Relaxed structures: P42/mnm MgF2(100) on Pa-3 SrN2O6(110)

6 cells of MgF2(100) on 1 of SrN2O6(110), with [01-2] along [001]; the film is strained by +3.6% and −3.3% in the plane and +0.6% along its normal. The learned potential PET-MAD placed the film on the substrate, for up to three pairs of terminations. DFT then relaxed up to 6 Å on each side of the interface, with the rest of the substrate held and the rest of the film rigid, and the same atoms of each slab alone.

The strained slab of P42/mnm MgF2(100) alone (96 F and 48 Mg atoms), relaxed in r2SCAN+rVV10:
144
Lattice="7.684 0 0 0 10.8668 0 0 0 32" pbc="T T F"
F 5.956 1.405 6.939
F 3.395 3.216 6.939
F 0.833 5.027 6.939
F 5.956 6.838 6.939
F 3.395 8.649 6.939
F 0.833 10.46 6.939
Mg 7.6 1.013 7.859
Mg 5.039 2.824 7.859
Mg 2.477 4.635 7.859
Mg 7.6 6.447 7.859
Mg 5.039 8.258 7.859
Mg 2.477 10.069 7.859
F 1.811 0.977 8.694
F 6.934 2.789 8.694
F 4.373 4.6 8.694
F 1.811 6.411 8.694
F 6.934 8.222 8.694
F 4.373 10.033 8.694
F 6.903 0.028 9.369
F 4.341 1.839 9.369
F 1.78 3.65 9.369
F 6.903 5.461 9.369
F 4.341 7.272 9.369
F 1.78 9.083 9.369
Mg 5.079 0.165 10.212
Mg 2.518 1.976 10.212
Mg 7.64 3.787 10.212
Mg 5.079 5.598 10.212
Mg 2.518 7.41 10.212
Mg 7.64 9.221 10.212
F 3.27 0.324 11.083
F 0.708 2.135 11.083
F 5.831 3.946 11.083
F 3.27 5.757 11.083
F 0.708 7.568 11.083
F 5.831 9.379 11.083
F 5.832 1.231 11.669
F 3.271 3.042 11.669
F 0.709 4.853 11.669
F 5.832 6.664 11.669
F 3.271 8.475 11.669
F 0.709 10.287 11.669
Mg 7.638 1.068 12.543
Mg 5.076 2.879 12.543
Mg 2.515 4.69 12.543
Mg 7.638 6.501 12.543
Mg 5.076 8.312 12.543
Mg 2.515 10.123 12.543
F 1.748 0.893 13.423
F 6.871 2.704 13.423
F 4.31 4.515 13.423
F 1.748 6.326 13.423
F 6.871 8.137 13.423
F 4.31 9.948 13.423
F 4.31 1.798 13.968
F 1.749 3.609 13.968
F 6.872 5.42 13.968
F 4.31 7.231 13.968
F 1.749 9.042 13.968
F 6.872 10.853 13.968
Mg 5.075 0.162 14.847
Mg 2.514 1.973 14.847
Mg 7.637 3.784 14.847
Mg 5.075 5.595 14.847
Mg 2.514 7.407 14.847
Mg 7.637 9.218 14.847
F 3.28 0.336 15.728
F 0.719 2.147 15.728
F 5.841 3.958 15.728
F 3.28 5.769 15.728
F 0.719 7.58 15.728
F 5.841 9.391 15.728
F 5.841 1.24 16.276
F 3.279 3.051 16.276
F 0.718 4.862 16.276
F 5.841 6.673 16.276
F 3.279 8.484 16.276
F 0.718 10.295 16.276
Mg 7.638 1.068 17.155
Mg 5.076 2.879 17.155
Mg 2.515 4.69 17.155
Mg 7.638 6.501 17.155
Mg 5.076 8.312 17.155
Mg 2.515 10.123 17.155
F 1.748 0.893 18.035
F 6.871 2.704 18.035
F 4.31 4.515 18.035
F 1.748 6.326 18.035
F 6.871 8.137 18.035
F 4.31 9.948 18.035
F 4.31 1.798 18.58
F 1.749 3.609 18.58
F 6.872 5.42 18.58
F 4.31 7.231 18.58
F 1.749 9.042 18.58
F 6.872 10.853 18.58
Mg 5.075 0.162 19.459
Mg 2.514 1.973 19.459
Mg 7.637 3.784 19.459
Mg 5.075 5.595 19.459
Mg 2.514 7.407 19.459
Mg 7.637 9.218 19.459
F 3.271 0.326 20.334
F 0.709 2.137 20.334
F 5.832 3.948 20.334
F 3.271 5.759 20.334
F 0.709 7.571 20.334
F 5.832 9.382 20.334
F 5.828 1.226 20.919
F 3.267 3.037 20.919
F 0.705 4.848 20.919
F 5.828 6.659 20.919
F 3.267 8.47 20.919
F 0.705 10.281 20.919
Mg 7.637 1.069 21.784
Mg 5.076 2.88 21.784
Mg 2.515 4.691 21.784
Mg 7.637 6.502 21.784
Mg 5.076 8.313 21.784
Mg 2.515 10.124 21.784
F 1.777 0.931 22.636
F 6.899 2.742 22.636
F 4.338 4.554 22.636
F 1.777 6.365 22.636
F 6.899 8.176 22.636
F 4.338 9.987 22.636
F 6.935 0.072 23.31
F 4.374 1.883 23.31
F 1.812 3.695 23.31
F 6.935 5.506 23.31
F 4.374 7.317 23.31
F 1.812 9.128 23.31
Mg 5.038 0.109 24.143
Mg 2.476 1.92 24.143
Mg 7.599 3.731 24.143
Mg 5.038 5.543 24.143
Mg 2.476 7.354 24.143
Mg 7.599 9.165 24.143
F 3.4 0.509 25.078
F 0.838 2.32 25.078
F 5.961 4.131 25.078
F 3.4 5.942 25.078
F 0.838 7.753 25.078
F 5.961 9.564 25.078
